Relaxed surfaces of C9Sc7Ta4WF6Na (P1)

Miller indices refer to the conventional cell with roughly a = 5.5 Å, b = 5.5 Å, c = 13.4 Å, alpha = 94.0°, beta = 94.0°, gamma = 120.0°. A slab's termination, or an adsorbate's site, needn't be the most stable one. Unless it was free, the lattice is the bulk crystal's, which may come from another functional.

A (2-13) slab (45 C, 30 F, 5 Na, 35 Sc, 20 Ta and 5 W atoms), relaxed in r2SCAN with the first 28 atoms held:
140
Lattice="9.6059 0 0 3.1877 16.2014 0 0 0 24.3736" pbc="T T F"
F 3.114 0.005 12.02
Sc 7.976 14.541 12.038
F 3.271 16.184 12.003
W 4.786 11.352 12.084
Ta 7.993 11.442 12.146
C 9.553 13.043 12.122
C 3.214 13.06 12.113
Sc 4.805 14.536 12.051
Sc 11.194 14.527 12.059
F 9.59 16.078 12.096
Na 1.585 1.775 12.18
C 3.187 6.724 12.242
C 6.389 6.713 12.235
Ta 7.945 8.358 12.248
Ta 11.219 8.378 12.221
C 3.185 9.873 12.19
C 6.397 9.878 12.181
C 9.585 9.88 12.179
Sc 11.191 11.454 12.155
C 6.4 13.024 12.165
F 6.38 3.662 12.269
Sc 1.587 5.228 12.32
Sc 4.782 5.222 12.327
Sc 7.995 5.221 12.328
C 9.59 6.739 12.252
Ta 4.806 8.332 12.287
F 3.121 3.59 12.371
F 9.665 3.598 12.359
F 9.723 2.834 7.233
F 3.081 2.864 7.237
Sc 4.776 1.347 7.447
Sc 8.028 1.349 7.428
Sc 1.621 1.29 7.469
F 6.408 2.809 7.504
Sc 11.194 14.505 7.528
C 6.387 16.038 7.525
C 3.25 16.064 7.521
C 9.539 16.104 7.497
C 3.223 12.972 7.605
C 6.373 12.996 7.594
C 9.563 12.955 7.562
Na 1.593 4.626 7.703
Sc 4.796 8.423 7.742
Sc 7.977 8.422 7.749
C 3.19 9.921 7.669
C 6.39 9.898 7.653
C 9.583 9.934 7.699
Ta 7.982 14.484 7.748
F 3.094 6.755 7.783
F 9.685 6.766 7.77
F 6.384 6.86 7.8
Sc 11.195 8.445 7.767
Ta 11.192 11.511 7.813
W 4.797 14.461 7.82
Ta 4.795 11.47 7.869
Ta 7.981 11.475 7.854
F 4.856 1.528 9.595
F 7.956 1.53 9.564
F 1.609 1.448 9.684
Na 6.383 3.405 9.709
Sc 12.734 16.096 9.749
C 4.762 14.607 9.836
C 8.027 14.61 9.824
Sc 6.407 16.104 9.775
Sc 9.632 16.086 9.757
C 7.99 8.32 9.947
C 4.783 11.44 9.916
C 7.993 11.441 9.917
C 11.196 11.454 9.889
Ta 3.165 13.02 9.906
Sc 6.391 12.996 9.948
W 9.595 12.99 9.9
C 11.185 14.576 9.854
F 1.581 5.228 9.965
Sc 3.19 6.804 10.036
Sc 6.387 6.817 10.026
Sc 9.587 6.808 10.037
C 4.784 8.328 9.955
C 11.193 8.307 9.955
Ta 3.173 9.91 9.999
Ta 6.397 9.921 9.981
Ta 9.609 9.911 10.015
F 4.856 5.174 10.081
F 7.925 5.171 10.083
Sc 9.599 12.942 14.34
Sc 3.179 12.964 14.326
F 8.065 14.599 14.293
F 11.119 14.625 14.302
C 4.785 8.303 14.448
W 9.616 9.785 14.383
Ta 3.159 9.876 14.426
Sc 6.39 9.901 14.392
C 4.748 11.465 14.4
C 8.015 11.47 14.417
Sc 6.385 12.949 14.357
F 4.786 14.522 14.388
C 1.583 5.167 14.524
C 4.799 5.171 14.537
C 7.992 5.169 14.532
Ta 3.103 6.799 14.462
Ta 6.42 6.767 14.457
Ta 9.643 6.795 14.455
C 7.988 8.316 14.453
C 11.196 8.322 14.482
C 11.198 11.423 14.471
Sc 6.393 3.64 14.577
Sc 3.194 3.661 14.598
Sc 9.588 3.658 14.6
Na 6.393 0.126 14.652
F 1.59 2.101 14.684
F 4.845 2.037 14.769
F 7.94 2.04 14.783
W 4.825 8.227 16.448
Ta 7.961 8.289 16.515
Ta 1.604 5.28 16.625
Ta 4.813 5.269 16.621
Ta 7.959 5.274 16.631
Sc 4.801 11.309 16.613
Sc 7.988 11.333 16.609
Sc 11.18 11.335 16.634
F 9.595 12.864 16.587
F 3.279 13.005 16.596
F 6.256 13.059 16.597
Sc 11.202 8.317 16.747
C 3.243 9.855 16.65
C 9.543 9.868 16.658
Na 4.792 15.088 16.671
C 9.589 3.71 16.84
C 9.561 6.742 16.763
C 3.245 6.766 16.764
C 6.38 6.772 16.789
C 6.379 9.8 16.769
F 6.397 0.74 16.854
Sc 4.78 2.21 16.916
Sc 8.005 2.22 16.931
Sc 1.594 2.261 16.903
C 3.199 3.703 16.857
C 6.392 3.674 16.865
F 3.075 0.718 17.123
F 9.706 0.735 17.144

A (11-2) slab (36 C, 24 F, 4 Na, 28 Sc, 16 Ta and 4 W atoms), relaxed in r2SCAN with the first 51 atoms held:
112
Lattice="9.605 0 0 -0.001 13.8023 0 0 0 27.4367" pbc="T T F"
Sc 0.002 5.093 11.368
Sc 3.207 5.105 11.399
Sc 6.391 5.1 11.393
Ta 1.583 0.063 11.775
Ta 8.051 0.076 11.819
F 4.803 6.625 11.815
Ta 4.775 0.084 11.85
F 1.528 6.603 11.969
F 8.092 6.637 11.966
C 3.204 1.484 12.376
C 6.41 1.488 12.388
C 9.598 1.488 12.385
Na 9.603 8.383 12.376
F 1.528 10.161 12.808
F 8.067 10.158 12.795
Sc 4.802 2.965 12.932
Ta 8.006 2.952 12.939
F 4.811 10.192 12.917
W 1.6 2.846 12.964
C 9.595 4.442 13.444
Sc -0.002 11.686 13.386
Sc 3.196 11.683 13.376
Sc 6.409 11.685 13.378
C 3.176 4.467 13.505
C 6.44 4.462 13.487
C 1.601 13.09 13.949
Sc 4.804 5.833 14.04
C 4.802 13.06 13.959
C 8.004 13.073 13.955
Sc 1.588 5.84 14.065
Sc 8.009 5.845 14.071
Ta 6.385 0.803 14.448
Ta 3.249 0.815 14.491
Ta 9.578 0.824 14.523
F 0.001 7.364 14.487
F 6.33 7.343 14.642
F 3.289 7.377 14.638
C 8.006 2.224 15.048
Na 4.8 9.122 15.049
C 1.608 2.227 15.06
C 4.795 2.227 15.057
F 3.265 10.898 15.467
F 6.33 10.901 15.48
W 6.403 3.585 15.637
Sc 0 3.705 15.605
Ta 3.204 3.692 15.612
F 0.009 10.932 15.59
Sc 7.999 12.423 16.049
C 4.793 5.181 16.117
Sc 1.607 12.424 16.05
Sc 4.801 12.425 16.059
F 1.607 9.284 7.184
F 7.993 9.264 7.199
F 4.793 8.959 7.704
Sc 3.179 10.432 7.985
Sc 6.422 10.419 7.997
Sc 9.599 10.398 7.998
C 1.593 11.789 8.602
C 4.802 11.781 8.553
C 8.001 11.783 8.595
Ta 3.239 13.196 9.296
Ta 6.382 13.189 9.314
Ta 9.584 13.172 9.309
Na 4.799 7.84 9.63
C 1.637 0.82 9.678
C 7.945 0.84 9.686
C 4.817 0.863 9.655
F 3.245 9.515 9.983
F 6.351 9.508 9.996
F 9.603 9.527 10.06
Sc 9.594 2.287 10.238
Ta 3.228 2.203 10.424
W 6.38 2.126 10.471
C 4.815 3.728 10.694
Sc 1.604 10.973 10.68
Sc 4.8 10.986 10.696
Sc 8 10.975 10.689
C 1.651 3.724 10.838
C 7.94 3.712 10.828
C 0.002 12.363 11.259
C 3.201 12.378 11.25
C 6.397 12.385 11.254
C 1.626 5.18 16.182
C 7.965 5.158 16.204
C 3.206 0.007 16.649
C 6.403 0.02 16.636
C -0.001 13.771 16.677
Sc 3.234 6.549 16.766
Sc 6.364 6.522 16.762
Sc 9.595 6.534 16.766
Ta 1.59 1.538 17.006
Ta 8.017 1.53 17.019
Ta 4.799 1.55 17.051
F 4.798 8.013 17.403
F 1.531 7.994 17.476
F 8.07 8.017 17.463
C 3.166 2.861 17.739
C 6.427 2.83 17.784
C 0.016 2.87 17.776
Na 0.011 9.668 17.849
W 1.598 4.347 18.048
Ta 8.003 4.332 18.121
Sc 4.791 4.296 18.3
C 3.123 5.743 18.823
C 6.447 5.769 18.836
C 0.005 5.702 18.88
Sc 4.789 7.139 19.442
Sc 1.597 7.058 19.478
Sc 7.999 7.09 19.465
F 0.003 8.556 19.768
F 6.404 8.256 20.222
F 3.18 8.212 20.285

A (-121) slab (36 C, 24 F, 4 Na, 28 Sc, 16 Ta and 4 W atoms), relaxed in r2SCAN with the first 42 atoms held:
112
Lattice="9.6051 0 0 3.1885 13.8088 0 0 0 25.5692" pbc="T T F"
C 6.375 2.982 10.805
C 9.642 2.985 10.784
Sc 8.016 4.361 11.338
C 4.788 11.603 11.262
C 7.989 11.621 11.257
C 11.192 11.59 11.265
Sc 1.615 4.363 11.357
Sc 4.787 4.363 11.358
F 6.4 5.862 11.79
Ta 3.168 13.136 11.75
Ta 9.637 13.149 11.797
Ta 6.363 13.157 11.826
F 3.113 5.93 11.926
F 9.677 5.868 11.935
C 1.601 0.749 12.349
C 4.807 0.754 12.362
C 7.996 0.752 12.359
Na 11.193 7.655 12.363
F 3.115 9.435 12.792
F 9.656 9.43 12.777
W 9.603 2.113 12.939
Sc 3.201 2.232 12.905
Ta 6.404 2.217 12.905
F 6.396 9.465 12.9
C 7.993 3.717 13.412
Sc 4.783 10.958 13.356
Sc 7.996 10.957 13.359
Sc 11.191 10.959 13.367
C 1.572 3.726 13.476
C 4.839 3.729 13.456
C 6.389 12.335 13.937
C 9.591 12.347 13.933
C 3.186 12.365 13.928
Sc 3.213 5.105 14.01
Sc 6.417 5.107 14.029
Sc 9.589 5.107 14.029
Ta 4.782 0.072 14.421
Ta 1.646 0.084 14.468
Ta 7.977 0.092 14.498
F 1.597 6.606 14.461
F 4.874 6.612 14.607
F 7.915 6.674 14.597
F 3.197 8.395 7.207
Sc 3.177 0.734 7.578
F 6.398 8.151 7.634
Ta 6.416 0.769 7.807
W 9.598 0.82 7.927
C 8.02 2.132 8.023
Sc 4.756 9.555 8.025
Sc 7.905 9.58 8.033
C 4.875 2.144 8.088
C 1.534 2.17 8.068
Sc 11.296 9.505 8.096
C 6.386 10.963 8.542
C 3.171 10.906 8.626
C 9.604 10.884 8.581
Sc 3.199 3.59 8.652
Sc 6.403 3.585 8.712
Sc 9.612 3.636 8.695
F 1.628 5.043 9.153
F 4.879 5.102 9.187
F 7.907 5.159 9.156
Ta 7.996 12.328 9.215
Ta 11.15 12.317 9.19
Ta 4.822 12.353 9.21
Na 6.374 6.903 9.608
C 6.393 0.028 9.714
C 9.602 0.016 9.717
C 6.393 13.804 9.673
F 4.87 8.709 10.002
F 7.883 8.707 10.014
F 11.214 8.707 10.157
W 4.771 1.374 10.264
Ta 1.611 1.468 10.28
Sc 8.005 1.494 10.298
C 3.208 2.963 10.704
Sc 3.201 10.193 10.739
Sc 6.384 10.199 10.739
Sc 9.58 10.18 10.71
C 9.605 1.517 15.038
Na 6.373 8.41 15.041
C 3.202 1.516 15.073
C 6.4 1.518 15.051
F 7.839 10.152 15.387
F 4.847 10.177 15.451
F 11.321 10.193 15.477
Ta 1.622 3 15.683
W 4.791 2.967 15.707
Sc 7.984 3.035 15.737
Sc 3.195 11.743 16.012
C 3.221 4.499 16.105
C 6.338 4.553 16.133
C 9.635 4.562 16.092
Sc 6.407 11.72 16.055
Sc 9.578 11.663 16.192
C 11.196 13.1 16.534
Sc 1.614 5.837 16.633
Sc 8.002 5.897 16.642
C 4.809 13.096 16.577
C 7.973 13.107 16.585
Sc 4.789 5.875 16.665
Ta 6.434 0.818 17.04
Ta 9.579 0.842 17.022
F 6.377 7.31 17.014
Ta 3.184 0.822 17.056
F 9.67 7.13 17.35
F 3.074 7.268 17.29
C 4.788 2.147 17.434
C 1.632 2.073 17.505
Na 11.027 8.855 17.491
C 7.984 1.864 17.733
F 9.646 10.402 17.708

A (-121) slab (36 C, 24 F, 4 Na, 28 Sc, 16 Ta and 4 W atoms), relaxed in r2SCAN with the first 40 atoms held:
112
Lattice="9.6051 0 0 3.1885 13.8088 0 0 0 25.4768" pbc="T T F"
C 3.187 10.876 11.149
Sc 3.213 3.616 11.231
Sc 6.418 3.619 11.25
C 6.39 10.846 11.158
C 9.591 10.859 11.154
Sc 9.59 3.619 11.25
Ta 7.971 12.392 11.642
F 1.598 5.118 11.682
Ta 4.835 12.405 11.689
Ta 11.166 12.413 11.719
F 4.875 5.124 11.828
F 7.916 5.185 11.818
C 6.404 0.005 12.241
C 0.005 0.01 12.254
C 3.194 0.008 12.251
Na 6.391 6.911 12.255
F 4.853 8.686 12.669
F 7.918 8.691 12.685
W 4.801 1.369 12.831
Ta 1.602 1.473 12.798
Sc 8.004 1.487 12.797
F 11.199 8.72 12.792
Sc 9.586 10.213 13.249
C 3.191 2.973 13.304
C 9.642 2.985 13.348
Sc 3.194 10.213 13.251
Sc 6.388 10.215 13.259
C 6.375 2.982 13.368
C 4.788 11.603 13.825
C 7.989 11.621 13.82
C 11.192 11.59 13.829
Sc 1.615 4.363 13.921
Sc 4.787 4.363 13.921
Sc 8.016 4.361 13.902
Ta 3.168 13.136 14.313
F 6.4 5.862 14.353
Ta 9.637 13.149 14.36
Ta 6.363 13.157 14.39
F 3.113 5.93 14.489
F 9.677 5.868 14.499
F 11.196 7.425 7.514
Sc 11.173 13.799 7.464
Ta 1.614 0.024 7.701
W 4.797 0.081 7.817
C 3.216 1.39 7.923
Sc 9.637 8.845 7.92
Sc 3.129 8.858 7.91
C 6.331 1.428 7.96
C 9.677 1.402 7.974
Sc 6.398 8.757 8.008
C 11.188 10.228 8.428
Sc 8.005 2.851 8.543
C 4.817 10.148 8.486
C 7.958 10.123 8.493
Sc 1.6 2.843 8.598
Sc 4.809 2.902 8.592
F 6.434 4.291 9.06
F 3.104 4.411 9.053
F 9.681 4.357 9.08
Ta 3.186 11.612 9.12
Ta 6.378 11.571 9.08
Ta 9.608 11.62 9.101
Na 1.587 6.164 9.493
C 4.783 13.089 9.607
C 7.986 13.088 9.615
C 11.194 13.059 9.564
F 3.088 7.981 9.892
F 9.705 7.973 9.895
F 6.377 7.965 10.072
W 9.572 0.641 10.155
Ta 6.417 0.72 10.167
Sc 3.203 0.753 10.187
C 8.012 2.218 10.593
Sc 4.774 9.439 10.615
Sc 8.004 9.438 10.619
Sc 11.19 9.458 10.637
C 1.557 2.237 10.694
C 4.842 2.248 10.695
C 1.594 0.778 14.94
C 4.805 0.776 14.925
Na 11.182 7.674 14.948
C 8.007 0.78 14.963
F 3.042 9.423 15.259
F 9.734 9.428 15.255
F 6.395 9.492 15.265
W 9.601 2.24 15.609
Sc 3.184 2.295 15.634
Ta 6.425 2.275 15.582
C 1.536 3.805 16.027
C 4.841 3.827 15.989
C 8.025 3.755 15.983
Sc 11.199 10.966 15.962
Sc 4.781 10.881 16.083
Sc 7.991 10.902 16.073
C 6.379 12.374 16.418
C 9.621 12.38 16.448
Sc 6.414 5.145 16.511
Sc 3.215 5.171 16.544
C 3.167 12.371 16.456
Sc 9.59 5.141 16.573
Ta 1.633 0.066 16.932
Ta 4.779 0.098 16.912
Ta 7.983 0.08 16.942
F 1.588 6.551 16.899
C 9.597 1.404 17.326
F 4.893 6.402 17.251
F 7.921 6.392 17.305
C 6.43 1.331 17.396
F 8.044 9.624 17.548
C 3.182 1.13 17.613
F 4.751 9.6 17.555
Na 6.408 8.241 17.754

A (010) slab (27 C, 18 F, 3 Na, 21 Sc, 12 Ta and 3 W atoms), relaxed in r2SCAN with the first 33 atoms held:
84
Lattice="5.5453 0 0 0.9308 13.3999 0 0 0 29.0156" pbc="T T F"
Sc 2.776 4.285 11.774
C 4.621 3.108 11.912
Ta 0.92 1.767 12.03
C 2.78 0.57 12.218
Ta 5.552 12.717 12.376
C 1.828 11.42 12.557
Sc 3.694 10.25 12.658
F 5.5 8.943 12.916
F 3.729 5.791 13.273
Sc 5.547 4.476 13.353
C 1.847 3.282 13.503
Ta 3.739 1.967 13.681
C 5.54 0.764 13.804
W 2.779 13.017 13.947
C 4.618 11.613 14.081
Sc 0.935 10.444 14.278
F 2.864 9.159 14.416
Na 4.622 7.563 14.596
F 0.845 5.974 14.781
Sc 2.766 4.669 14.949
C 4.621 3.507 15.089
Ta 0.886 2.161 15.28
C 2.769 0.958 15.406
Sc 5.552 13.088 15.552
C 1.892 11.804 15.72
F 5.501 9.28 15.927
Sc 3.719 10.638 15.852
F 3.743 6.16 16.313
Sc 5.549 4.864 16.542
C 1.848 3.687 16.68
Ta 3.692 2.346 16.798
C 5.553 1.149 16.986
Ta 2.779 13.296 17.144
C 1.079 13.306 7.632
C 4.529 10.902 7.819
Sc 0.819 9.794 7.911
Ta 2.859 12.244 7.875
F 2.432 8.375 8.296
Sc 2.829 3.854 8.655
F 1.218 5.304 8.682
C 4.657 2.725 8.82
C 2.749 0.196 9.034
Ta 0.742 1.386 9.016
W 5.564 12.412 9.083
C 1.832 11.069 9.286
Sc 3.668 9.793 9.421
F 5.59 8.646 9.563
Na 1.837 7.005 9.927
F 3.654 5.35 9.991
Sc 5.577 4.147 10.098
C 1.867 2.916 10.296
Ta 3.65 1.584 10.472
C 5.517 0.375 10.634
Sc 2.769 12.494 10.846
C 4.653 11.195 10.959
Sc 0.918 10.063 11.091
F 2.686 8.711 11.197
F 0.997 5.594 11.613
C 4.578 11.984 17.323
Sc 0.905 10.839 17.411
F 2.69 9.51 17.601
F 0.981 6.377 17.995
Sc 2.769 5.063 18.119
C 4.622 3.87 18.26
Ta 1.005 2.583 18.409
C 2.778 1.319 18.57
W 4.618 0.158 18.798
C 1.832 12.226 18.915
Sc 3.671 10.974 19.107
Na 1.891 8.107 19.236
F 5.6 9.741 19.179
F 3.669 6.495 19.616
Sc 5.589 5.346 19.751
Ta 3.778 2.794 19.871
C 1.852 4.042 19.87
C 5.538 1.517 20.191
Sc 1.961 0.289 20.291
C 4.684 12.357 20.336
F 2.499 9.776 20.514
Sc 0.866 11.204 20.494
F 1.248 6.741 20.887
Ta 0.747 2.965 21.345
C 4.679 4.139 21.341
Sc 2.815 5.308 21.273
